Relaxed structures: amorphous Zr93La7 oxide

A learned potential made each cell by melting and quenching, and DFT then relaxed it at 0 K.

A cell of the glass, with its volume free (La2O65Zr31), relaxed in r2SCAN+rVV10:
98
Lattice="10.7821 0 0 0 10.7821 0 0 0 10.7821" pbc="T T T"
Zr 2.435 0.178 0.109
O 10.349 3.048 0.107
Zr 6.257 2.578 0.155
Zr 5.392 6.188 0.278
O 7.958 1.375 0.365
O 5.213 4.316 0.531
O 9.163 8.574 1.048
Zr 1.265 3.838 1.19
O 10.01 0.156 1.315
O 2.229 1.984 1.3
O 7.216 6.418 1.337
O 3.991 9.821 1.335
O 6.867 9.89 1.289
O 8.065 3.712 1.59
O 0.792 7.713 1.679
Zr 2.986 8.135 1.701
Zr 9.327 2.001 1.754
O 4.671 7.014 2.018
O 1.692 10.173 1.974
O 6.028 1.877 2.053
O 10.03 5.245 2.241
O 2.137 5.176 2.362
Zr 7.354 8.231 2.408
Zr 10.523 9.387 2.51
Zr 5.394 10.754 2.507
O 0.308 2.561 2.888
Zr 1.91 1.199 3.147
Zr 8.163 5.154 3.283
O 3.86 1.14 3.406
O 8.471 1.44 3.46
O 6.186 4.41 3.497
Zr 0.655 6.198 3.464
O 5.801 8.951 3.584
O 8.779 9.186 3.604
O 2.612 7.76 3.727
La 4.181 5.606 3.882
Zr 6.756 2.503 3.961
O 7.575 6.949 4.027
O 0.7 10.607 4.239
O 6.038 0.594 4.343
O 0.157 8.043 4.295
O 8.364 3.688 4.743
O 9.71 5.878 4.782
O 1.778 5.455 4.94
O 2.308 1.981 5.1
Zr 1.778 9.092 5.164
O 3.625 9.903 5.221
La 9.909 1.493 5.325
Zr 9.033 7.874 5.366
Zr 4.381 1.069 5.58
O 4.997 6.816 5.689
Zr 5.481 8.793 5.684
O 5.965 2.492 5.904
Zr 2.03 3.745 5.933
O 0.006 3.585 5.97
O 3.999 4.346 6.004
O 9.908 9.489 6.39
O 7.299 8.335 6.519
Zr 9.179 4.729 6.558
O 5.745 10.605 6.672
O 7.096 4.888 7.072
O 9.168 6.731 7.134
O 0.39 1.002 7.228
O 1.765 9.068 7.164
O 8.796 2.58 7.319
Zr 5.002 5.589 7.345
O 3.879 1.311 7.588
Zr 6.818 2.909 7.727
O 4.578 8.544 7.658
O 1.814 3.515 7.928
O 3.166 6.09 8.148
Zr 0.044 9.957 8.096
O 5.007 3.793 8.509
Zr 7.761 7.632 8.468
O 10.213 4.437 8.558
Zr 5.277 10.527 8.6
Zr 10.602 2.293 8.676
Zr 2.891 8.159 8.749
O 0.902 7.201 8.803
O 6.452 1.411 9.039
Zr 1.388 5.262 9.012
Zr 3.411 2.619 9.08
O 6.063 6.584 9.095
O 9.404 8.85 9.187
O 9.7 0.582 9.287
O 6.917 9.41 9.326
O 1.63 1.443 9.542
O 3.58 9.939 9.525
O 7.582 3.761 9.708
O 8.849 6.56 9.926
O 1.15 9.371 10.058
O 2.454 4.103 10.333
O 4.343 1.481 10.464
Zr 10.601 7.608 10.515
O 3.378 7.268 10.618
Zr 8.411 10.269 10.595
Zr 9.005 4.721 10.72
O 0.357 5.573 10.779

A cell of the glass, with its volume free (La2O67Zr32), relaxed in r2SCAN+rVV10:
101
Lattice="10.8856 0 0 0 10.8856 0 0 0 10.8856" pbc="T T T"
Zr 7.108 9.545 0.013
O 10.387 6.387 0.137
O 10.304 8.901 0.383
Zr 3.739 0.885 0.557
O 6.436 2.725 0.729
O 7.931 0.522 0.798
Zr 0.465 2.314 1.132
O 3.679 2.963 1.284
La 3.848 7.242 1.277
O 9.518 3.21 1.448
O 5.403 5.269 1.634
Zr 9.73 10.492 1.569
O 8.482 5.715 1.774
O 8.098 8.979 1.754
Zr 9.769 7.431 1.954
Zr 7.03 1.563 2.309
O 3.077 0.31 2.488
O 0.277 0.678 2.577
O 5.792 7.918 2.586
O 1.163 3.403 2.655
O 2.889 5.559 2.733
Zr 6.791 6.175 2.766
O 5.89 10.794 2.792
O 2.272 8.222 2.934
O 10.618 9.1 2.923
Zr 3.169 3.574 3.111
O 0.033 6.258 3.074
O 5.197 2.317 3.188
O 8.463 0.159 3.391
Zr 1.554 10.058 3.44
O 7.829 2.777 3.732
La 9.922 4.172 3.744
Zr 7.044 9.266 3.749
O 8.247 7.454 3.84
Zr 1.798 6.569 4.085
Zr 4.391 0.614 4.211
O 2.65 2.107 4.591
O 6.678 5.33 4.589
Zr 6.159 3.314 4.745
O 4.338 4.385 4.731
O 3.115 10.009 4.879
Zr 9.618 0.422 5.095
O 10.54 2.222 5.193
O 1.067 4.683 5.223
O 5.754 10.206 5.271
O 3.446 7.011 5.39
O 6.015 7.711 5.405
O 0.428 10.251 5.368
O 8.253 9.458 5.518
O 5.074 1.81 5.71
O 0.707 7.335 5.669
O 9.194 5.392 5.91
Zr 5.025 5.874 6.008
Zr 8.079 7.253 6.036
Zr 1.456 2.8 6.084
Zr 4.31 8.851 6.131
O 6.782 3.401 6.622
O 8.867 0.639 6.938
Zr 0.044 5.73 6.988
Zr 0.684 8.877 6.953
Zr 7.059 10.303 7.205
O 6.905 5.927 7.312
O 2.906 2.18 7.424
O 9.679 7.595 7.372
O 4.275 4.662 7.478
O 2.569 9.142 7.469
Zr 4.899 2.61 7.627
O 1.568 4.463 7.744
O 7.188 8.394 7.69
O 5.018 9.88 7.75
O 4.514 7.278 7.791
O 6.263 1.154 8.042
O 0.455 1.901 7.958
Zr 7.939 4.215 8.07
O 0.992 7.046 8.364
O 9.79 4.988 8.555
O 10.671 9.718 8.606
Zr 3.01 5.938 8.705
Zr 9.933 0.811 8.85
O 6.19 3.486 9.126
Zr 6.496 6.92 9.109
Zr 2 2.858 9.225
Zr 3.776 9.1 9.215
O 8.668 2.543 9.271
O 7.932 10.613 9.28
Zr 10.133 7.836 9.54
O 4.163 2.213 9.694
Zr 6.892 1.6 9.909
O 7.692 5.317 9.861
O 4.943 5.881 9.956
O 8.112 7.918 10.047
O 2.921 4.502 10.094
O 2.882 7.48 10.052
O 5.507 8.414 10.306
O 0.342 3.588 10.397
O 3.048 10.052 10.743
O 5.585 0.147 10.775
O 10.32 0.765 10.847
O 1.909 1.533 10.766
Zr 4.938 4.044 10.832
Zr 9.457 4.609 10.78
